Relaxed surfaces of SrCu4Si (Cmmm)

Miller indices refer to the conventional cell with roughly a = 5.4 Å, b = 8.8 Å, c = 4.1 Å. A slab's termination, or an adsorbate's site, needn't be the most stable one. Unless it was free, the lattice is the bulk crystal's, which may come from another functional.

A (110) slab with H added as an adsorbate (Cu16HSi4Sr4), relaxed in r2SCAN with the first 12 atoms held:
25
Lattice="4.0225 5.119 0 -4.0225 5.119 0 0 0 22.9651" pbc="T T F"
Cu 0 1.997 6.645
Cu 0 7.116 6.645
Cu -2.011 3.341 7.128
Cu 2.011 3.341 7.128
Si -2.011 5.924 7.272
Si 2.011 5.924 7.272
Cu 0 4.69 7.375
Cu 0 9.809 7.375
Sr 0 2.299 9.441
Cu -2.011 4.858 9.441
Cu 2.011 4.858 9.441
Sr 0 7.418 9.441
Cu -0.007 4.912 11.221
Cu 0.007 10.031 11.221
Si -2.011 3.754 11.597
Si 2.011 3.775 11.649
Cu 2.011 6.243 11.767
Cu -2.011 6.24 11.901
Cu -0.002 2.521 12.375
Cu 0.002 7.64 12.375
Cu -2.011 2.605 13.753
Cu 2.011 2.699 13.809
Sr 0.041 5.064 14.281
Sr -0.041 10.183 14.281
H 2.011 3.642 15.109

A (110) slab with H added as an adsorbate (Cu16HSi4Sr4), relaxed in r2SCAN with the first 12 atoms held:
25
Lattice="4.0225 5.119 0 -4.0225 5.119 0 0 0 22.9651" pbc="T T F"
Cu 0 1.997 6.645
Cu 0 7.116 6.645
Cu -2.011 3.341 7.128
Cu 2.011 3.341 7.128
Si -2.011 5.924 7.272
Si 2.011 5.924 7.272
Cu 0 4.69 7.375
Cu 0 9.809 7.375
Sr 0 2.299 9.441
Cu -2.011 4.858 9.441
Cu 2.011 4.858 9.441
Sr 0 7.418 9.441
Cu 0.019 4.879 11.212
Cu -0.019 9.998 11.212
Si -2.011 3.752 11.638
Cu -2.011 6.219 11.687
Cu 2.011 6.209 11.74
Si 2.011 3.703 11.788
Cu -0.019 2.497 12.351
Cu 0.019 7.616 12.351
Cu -2.011 7.551 13.783
Cu 2.011 7.63 13.752
Sr -3.971 5.089 14.254
Sr -0.051 5.089 14.254
H -2.01 6.589 15.047

A (110) slab with NH2 added as an adsorbate (Cu16H2NSi4Sr4), relaxed in r2SCAN with the first 12 atoms held:
27
Lattice="4.0225 5.119 0 -4.0225 5.119 0 0 0 22.9651" pbc="T T F"
Cu 0 1.997 6.645
Cu 0 7.116 6.645
Cu -2.011 3.341 7.128
Cu 2.011 3.341 7.128
Si -2.011 5.924 7.272
Si 2.011 5.924 7.272
Cu 0 4.69 7.375
Cu 0 9.809 7.375
Sr 0 2.299 9.441
Cu -2.011 4.858 9.441
Cu 2.011 4.858 9.441
Sr 0 7.418 9.441
Cu -0.01 4.887 11.21
Cu 0.012 10.006 11.207
Si 2.012 3.757 11.647
Cu -2.011 6.209 11.727
Cu 2.012 6.242 11.693
Si -2.012 3.715 11.75
Cu 0.021 2.505 12.353
Cu -0.02 7.621 12.353
Cu -2.01 7.589 13.752
Cu 2.012 7.676 13.777
Sr 0.123 5.101 14.237
Sr 3.907 5.101 14.232
N 2.017 6.571 15.433
H -1.216 1.741 16.015
H 1.231 6.869 16.013

A (110) slab with NH2 added as an adsorbate (Cu16H2NSi4Sr4), relaxed in r2SCAN with the first 12 atoms held:
27
Lattice="4.0225 5.119 0 -4.0225 5.119 0 0 0 22.9651" pbc="T T F"
Cu 0 1.997 6.645
Cu 0 7.116 6.645
Cu -2.011 3.341 7.128
Cu 2.011 3.341 7.128
Si -2.011 5.924 7.272
Si 2.011 5.924 7.272
Cu 0 4.69 7.375
Cu 0 9.809 7.375
Sr 0 2.299 9.441
Cu -2.011 4.858 9.441
Cu 2.011 4.858 9.441
Sr 0 7.418 9.441
Cu -0.001 4.914 11.23
Cu 0.001 10.033 11.23
Si -2.011 3.757 11.584
Si 2.011 3.765 11.663
Cu 2.011 6.255 11.77
Cu -2.012 6.231 11.889
Cu -0.001 2.526 12.381
Cu 0.001 7.645 12.38
Cu 2.012 2.604 13.822
Cu -2.011 2.659 13.753
Sr 0.11 5.081 14.284
Sr 3.908 5.08 14.286
N 2.018 3.695 15.518
H 1.228 3.381 16.086
H -1.224 8.49 16.094
